Relaxed structures: R-3m KLaO2(10-14) on I-42d CuInS2(110)

3 cells of KLaO2(10-14) on 2 of CuInS2(110), with [20-2-1] along [1-10]; the film is strained by +3.6% and −0.1% in the plane and −1.2% along its normal. The learned potential PET-MAD placed the film on the substrate, for up to three pairs of terminations. DFT then relaxed up to 6 Å on each side of the interface, with the rest of the substrate held and the rest of the film rigid, and the same atoms of each slab alone.

The interface (24 Cu, 24 In, 21 K, 21 La, 42 O and 48 S atoms), relaxed in r2SCAN+rVV10:
180
Lattice="4.4591 6.3681 0 -9.0945 6.3681 0 0 0 53.76" pbc="T T F"
S 1.046 3.769 6.775
S -1.272 10.137 6.775
S -1.075 0.843 6.899
S -3.393 7.211 6.899
In -5.427 5.997 7.507
In 1.35 5.997 7.507
Cu -0.854 2.984 7.575
Cu -3.172 9.352 7.575
Cu -4.719 3.312 8.757
Cu 2.058 3.312 8.757
S -2.435 3.916 8.844
S -4.753 10.284 8.844
In -9.027 6.399 8.924
In -2.251 6.399 8.924
S -6.765 7.344 9.064
S 0.012 7.344 9.064
S -5.639 4.064 10.749
S 1.138 4.064 10.749
In -1.183 3.179 10.858
Cu -5.688 6.367 10.858
Cu 1.089 6.367 10.858
In -3.501 9.547 10.858
S -3.504 7.072 10.984
S 3.273 7.072 10.984
S -6.908 7.072 12.695
S -0.131 7.072 12.695
Cu 0 0 12.808
In -4.547 3.184 12.808
In 2.229 3.184 12.808
Cu -2.318 6.368 12.808
S -2.231 4.072 12.921
S -4.549 10.441 12.921
S -1.072 0.888 14.639
S -3.39 7.256 14.639
Cu -1.159 3.184 14.752
In -5.706 6.368 14.752
In 1.071 6.368 14.752
Cu -3.477 9.552 14.752
S 1.028 3.888 14.864
S -1.29 10.256 14.864
S -2.36 3.888 16.582
S -4.678 10.256 16.582
In 0 0 16.695
Cu -4.547 3.184 16.695
Cu 2.23 3.184 16.695
In -2.318 6.368 16.695
S -6.778 7.256 16.808
S -0.001 7.257 16.808
S -5.619 4.072 18.526
S 1.157 4.073 18.526
In -1.159 3.184 18.639
Cu -5.706 6.368 18.639
Cu 1.071 6.368 18.639
In -3.477 9.552 18.639
S -3.519 7.072 18.752
S 3.257 7.072 18.752
S -6.908 7.072 20.469
S -0.131 7.072 20.469
Cu 0 0 20.582
In -4.547 3.184 20.582
In 2.23 3.184 20.582
Cu -2.318 6.368 20.582
S -2.231 4.072 20.695
S -4.549 10.441 20.695
S -1.072 0.888 22.413
S -3.39 7.256 22.413
Cu -1.159 3.184 22.526
In -5.706 6.368 22.526
In 1.071 6.368 22.526
Cu -3.477 9.552 22.526
S 1.028 3.888 22.639
S -1.29 10.256 22.639
S -4.707 10.245 24.324
S -2.336 3.872 24.364
In -2.323 6.349 24.446
Cu -4.53 3.18 24.49
Cu 2.186 3.228 24.546
In 4.436 6.349 24.478
S -0.007 7.24 24.598
S -6.819 7.288 24.551
S -5.687 4.133 26.236
In -0.984 3.245 26.373
Cu -5.831 6.438 26.425
In -3.513 9.508 26.374
S 1.279 4.128 26.471
S -3.595 7.034 26.469
S 3.182 7.146 26.499
Cu 0.961 6.439 26.57
In 0.211 9.12 27.631
Cu -2.073 6.111 27.788
Cu -8.764 6.332 27.778
S -4.512 10.526 28.333
S -2.268 3.974 28.411
S -6.786 7.055 28.355
S -0.174 6.934 28.522
In -6.791 9.471 28.62
O 2.015 3.588 30.59
K -0.795 2.779 31.127
K -3.756 4.869 31.249
La 1.453 5.977 31.3
K -6.703 6.828 31.337
O -3.92 7.834 31.436
La -1.57 7.915 31.405
La -4.461 10.101 31.371
O -0.856 5.685 31.492
O 3.896 6.078 31.588
O 0.92 8.274 31.581
O -2.138 10.357 31.586
O 1.646 6.055 33.674
O -4.445 10.312 33.729
O -1.373 8.211 33.758
K 1.829 3.164 33.941
La 4.089 6.361 33.911
La 1.081 8.496 33.926
K -1.144 5.291 34.006
K -4.182 7.406 34.003
La -1.956 10.592 33.958
O -0.928 2.379 34.118
O -3.997 4.49 34.128
O -7.013 6.623 34.121
O -0.212 0.196 36.382
O -3.244 2.318 36.382
O -6.275 4.441 36.382
La -0.801 2.583 36.558
La -3.833 4.705 36.558
K 1.426 5.77 36.557
La -6.864 6.828 36.558
K -1.606 7.892 36.557
K -4.637 10.015 36.557
O 1.641 2.85 36.732
O -1.39 4.973 36.732
O -4.422 7.095 36.732
O -0.642 2.808 38.986
O -3.673 4.931 38.986
O -6.705 7.054 38.986
La 1.801 3.072 39.162
La -1.231 5.195 39.162
K 4.028 6.259 39.161
La -4.262 7.318 39.162
K 0.996 8.382 39.161
K -2.036 10.505 39.161
O 1.212 5.463 39.336
O -1.82 7.585 39.336
O -4.851 9.708 39.336
O 1.96 3.298 41.59
O -1.071 5.421 41.59
O -4.103 7.543 41.59
K -0.861 2.504 41.765
K -3.893 4.627 41.765
La 1.371 5.685 41.766
K -6.924 6.749 41.765
La -1.66 7.808 41.766
La -4.692 9.93 41.766
O 3.814 5.952 41.94
O 0.782 8.075 41.94
O -2.249 10.198 41.94
O 1.507 5.886 44.192
O -1.525 8.009 44.192
O -4.556 10.132 44.192
K 1.735 2.991 44.334
K -1.297 5.113 44.334
K -4.328 7.236 44.334
La 3.944 6.142 44.396
La 0.913 8.265 44.396
La -2.119 10.387 44.396
O -1.085 2.181 44.568
O -4.117 4.304 44.568
O -7.148 6.426 44.568
O 4.107 6.373 46.737
O 1.076 8.496 46.737
O -1.956 10.619 46.737
La -0.901 2.447 46.897
La -3.933 4.57 46.897
La -6.964 6.693 46.897
O 1.457 2.586 46.954
O -1.575 4.709 46.954
K 1.263 5.539 47.036
O -4.606 6.831 46.954
K -1.769 7.662 47.036
K -4.8 9.785 47.036

The strained slab of R-3m KLaO2(10-14) alone (21 K, 21 La and 42 O atoms), relaxed in r2SCAN+rVV10:
84
Lattice="4.4591 6.3681 0 -9.0945 6.3681 0 0 0 28.8" pbc="T T F"
K -0.709 2.698 6.546
K -3.742 4.821 6.547
K -6.771 6.938 6.545
O 2.128 3.515 6.609
O -0.903 5.637 6.609
O -3.934 7.759 6.61
La 1.461 5.788 6.673
La -1.57 7.91 6.673
La -4.602 10.033 6.673
O 3.931 6.087 6.808
O 0.899 8.21 6.808
O -2.132 10.333 6.808
O 1.639 6.041 8.988
O -1.393 8.164 8.988
O -4.424 10.286 8.988
K 1.855 3.128 9.236
K -1.178 5.25 9.235
La 4.106 6.338 9.169
K -4.209 7.375 9.237
La 1.074 8.46 9.169
La -1.958 10.582 9.169
O -0.953 2.338 9.355
O -3.985 4.461 9.355
O -7.016 6.583 9.355
O -0.218 0.158 11.626
O -3.25 2.281 11.626
O -6.281 4.403 11.626
La -0.807 2.545 11.802
La -3.839 4.668 11.802
K 1.42 5.732 11.801
La -6.87 6.79 11.802
K -1.612 7.854 11.801
K -4.643 9.977 11.801
O 1.635 2.812 11.976
O -1.396 4.935 11.976
O -4.428 7.058 11.976
O -0.648 2.771 14.23
O -3.679 4.893 14.23
O -6.711 7.016 14.23
La 1.795 3.035 14.406
La -1.237 5.157 14.406
K 4.021 6.222 14.405
La -4.268 7.28 14.406
K 0.99 8.344 14.405
K -2.042 10.467 14.405
O 1.206 5.425 14.58
O -1.826 7.548 14.58
O -4.857 9.67 14.58
O 1.954 3.26 16.834
O -1.077 5.383 16.834
O -4.109 7.506 16.834
K -0.867 2.466 17.009
K -3.899 4.589 17.009
La 1.365 5.647 17.01
K -6.93 6.712 17.009
La -1.666 7.77 17.01
La -4.698 9.893 17.01
O 3.808 5.915 17.184
O 0.776 8.037 17.184
O -2.255 10.16 17.184
O 1.501 5.849 19.436
O -1.531 7.971 19.436
O -4.562 10.094 19.436
K 1.729 2.953 19.578
K -1.303 5.075 19.578
La 3.938 6.104 19.641
K -4.334 7.198 19.578
La 0.907 8.227 19.641
La -2.125 10.35 19.641
O -1.091 2.143 19.812
O -4.123 4.266 19.812
O -7.154 6.389 19.812
O 4.101 6.336 21.982
O 1.07 8.458 21.982
O -1.962 10.581 21.982
La -0.907 2.41 22.141
La -3.939 4.532 22.141
La -6.97 6.655 22.141
O 1.451 2.548 22.198
O -1.581 4.671 22.198
O -4.612 6.794 22.198
K 1.257 5.502 22.28
K -1.775 7.624 22.28
K -4.806 9.747 22.28
